Relaxed crystal structures

Pb4Zr3TiO12 (R3m), relaxed in HSE06:
{"group": "R3m", "cell": {"a": 11.621, "c": 7.257}, "sites": [["Pb", "3a", 0, 0, 0], ["Pb", "9b", 0.162, 0.838, 0.3191], ["Zr", "9b", 0.1671, 0.8329, 0.7709], ["Ti", "3a", 0, 0, 0.4492], ["O", "9b", 0.0819, 0.9181, 0.5649], ["O", "9b", 0.2542, 0.7458, 0.909], ["O", "18c", 0.0861, 0.4092, 0.5685]]}

Zr3TiSn4O12 (R3m), relaxed in HSE06:
{"group": "R3m", "cell": {"a": 11.63, "c": 7.224}, "sites": [["Zr", "9b", 0.1665, 0.8335, 0], ["Ti", "3a", 0, 0, 0.66], ["Sn", "3a", 0, 0, 0.086], ["Sn", "9b", 0.1709, 0.8291, 0.4335], ["O", "9b", 0.0774, 0.9226, 0.8753], ["O", "9b", 0.25, 0.75, 0.2199], ["O", "18c", 0.0157, 0.261, 0.2171]]}

Pb4Zr3TiO12 (P21), relaxed in HSE06:
{"group": "P2_1", "cell": {"a": 5.919, "b": 11.744, "c": 8.154, "beta": 89.98}, "sites": [["Pb", "2a", 0.4186, 0.13, 0.0273], ["Pb", "2a", 0.0464, 0.8528, -0.0135], ["Pb", "2a", 0.4197, 0.1274, 0.4698], ["Pb", "2a", 0.0433, 0.8501, 0.508], ["Ti", "2a", 0.9654, 0.1158, 0.2496], ["Zr", "2a", 0.9846, 0.1234, 0.7504], ["Zr", "2a", 0.5047, 0.8721, 0.2502], ["Zr", "2a", 0.5038, 0.8878, 0.7498], ["O", "2a", 0.0129, 0.1426, 0.0108], ["O", "2a", 0.4516, 0.8728, 0.001], ["O", "2a", 0.0165, 0.1372, 0.4899], ["O", "2a", 0.4496, 0.8828, 0.4995], ["O", "2a", 0.7966, 0.2576, 0.2533], ["O", "2a", 0.7848, 0.2698, 0.745], ["O", "2a", 0.7339, 0.7501, 0.2534], ["O", "2a", 0.7111, 0.7482, 0.7481], ["O", "2a", 0.7681, 0.5031, 0.2414], ["O", "2a", 0.7606, 0.5203, 0.7534], ["O", "2a", 0.739, 0.0143, 0.2482], ["O", "2a", 0.7398, 0.0069, 0.7538]]}

PbZrO3 (Pbam), no spin, relaxed in HSE06:
{"group": "Pbam", "cell": {"a": 5.92, "b": 11.797, "c": 8.21}, "sites": [["Pb", "4g", 0.6886, 0.1256, 0], ["Pb", "4h", 0.6978, 0.1321, 0.5], ["Zr", "8i", 0.2387, 0.1232, 0.2496], ["O", "4g", 0.2768, 0.1537, 0], ["O", "4h", 0.3001, 0.1, 0.5], ["O", "8i", 0.0328, 0.2614, 0.2773], ["O", "4f", 0, 0.5, 0.206], ["O", "4e", 0, 0, 0.233]]}

Pb4Zr3TiO12 (Pm), relaxed in HSEsol:
{"group": "Pm", "cell": {"a": 4.164, "b": 11.48, "c": 5.762, "beta": 90.9}, "sites": [["Pb", "1a", 0, 0, 0], ["Pb", "1b", 0.0029, 0.5, 0.006], ["Pb", "2c", 0.0074, 0.262, 0.5124], ["Zr", "1a", 0.4456, 0, 0.5468], ["Zr", "2c", 0.4478, 0.2546, 0.0507], ["Ti", "1b", 0.4684, 0.5, 0.5498], ["O", "1a", 0.9251, 0, 0.5922], ["O", "1b", 0.8926, 0.5, 0.5736], ["O", "2c", 0.3886, 0.384, 0.8069], ["O", "2c", 0.3945, 0.3794, 0.331], ["O", "2c", 0.395, 0.1359, 0.327], ["O", "2c", 0.3966, 0.1201, 0.83], ["O", "2c", 0.9268, 0.2609, 0.0851]]}

Pb4Zr3TiO12 (R3m), relaxed in HSE06:
{"group": "R3m", "cell": {"a": 5.803, "c": 28.93}, "sites": [["Pb", "3a", 0, 0, 0.146], ["Pb", "3a", 0, 0, 0.3928], ["Pb", "3a", 0, 0, 0.6435], ["Pb", "3a", 0, 0, 0.898], ["Ti", "3a", 0, 0, 0.0086], ["Zr", "3a", 0, 0, 0.2598], ["Zr", "3a", 0, 0, 0.5074], ["Zr", "3a", 0, 0, 0.7561], ["O", "9b", 0.8336, 0.1664, 0.0387], ["O", "9b", 0.8227, 0.1773, 0.2932], ["O", "9b", 0.8253, 0.1747, 0.5418], ["O", "9b", 0.8258, 0.1742, 0.7897]]}

Pb4Zr3TiO12 (Cm), relaxed in HSE06:
{"group": "Cm", "cell": {"a": 5.959, "b": 5.846, "c": 16.336, "beta": 90.81}, "sites": [["Pb", "2a", 0, 0, 0], ["Pb", "2a", 0.0014, 0, 0.256], ["Pb", "2a", 0.002, 0, 0.7439], ["Pb", "2a", 0.0055, 0, 0.5104], ["Zr", "2a", 0.5582, 0, 0.116], ["Zr", "2a", 0.5575, 0, 0.8604], ["Zr", "2a", 0.56, 0, 0.3719], ["Ti", "2a", 0.534, 0, 0.6157], ["O", "2a", 0.6014, 0, 0.9844], ["O", "2a", 0.603, 0, 0.2405], ["O", "2a", 0.603, 0, 0.7276], ["O", "2a", 0.6071, 0, 0.4966], ["O", "4b", 0.3382, 0.2625, 0.8508], ["O", "4b", 0.3403, 0.2635, 0.1065], ["O", "4b", 0.3417, 0.2631, 0.3621], ["O", "4b", 0.3489, 0.2466, 0.6098]]}

Pb4Zr3GeO12 (R3m), relaxed in HSE06:
{"group": "R3m", "cell": {"a": 5.755, "c": 28.635}, "sites": [["Pb", "3a", 0, 0, 0.145], ["Pb", "3a", 0, 0, 0.3919], ["Pb", "3a", 0, 0, 0.6441], ["Pb", "3a", 0, 0, 0.8969], ["Ge", "3a", 0, 0, 0.0069], ["Zr", "3a", 0, 0, 0.2615], ["Zr", "3a", 0, 0, 0.5083], ["Zr", "3a", 0, 0, 0.7554], ["O", "9b", 0.8365, 0.1635, 0.0396], ["O", "9b", 0.82, 0.18, 0.2961], ["O", "9b", 0.8253, 0.1747, 0.5445], ["O", "9b", 0.8273, 0.1727, 0.7917]]}
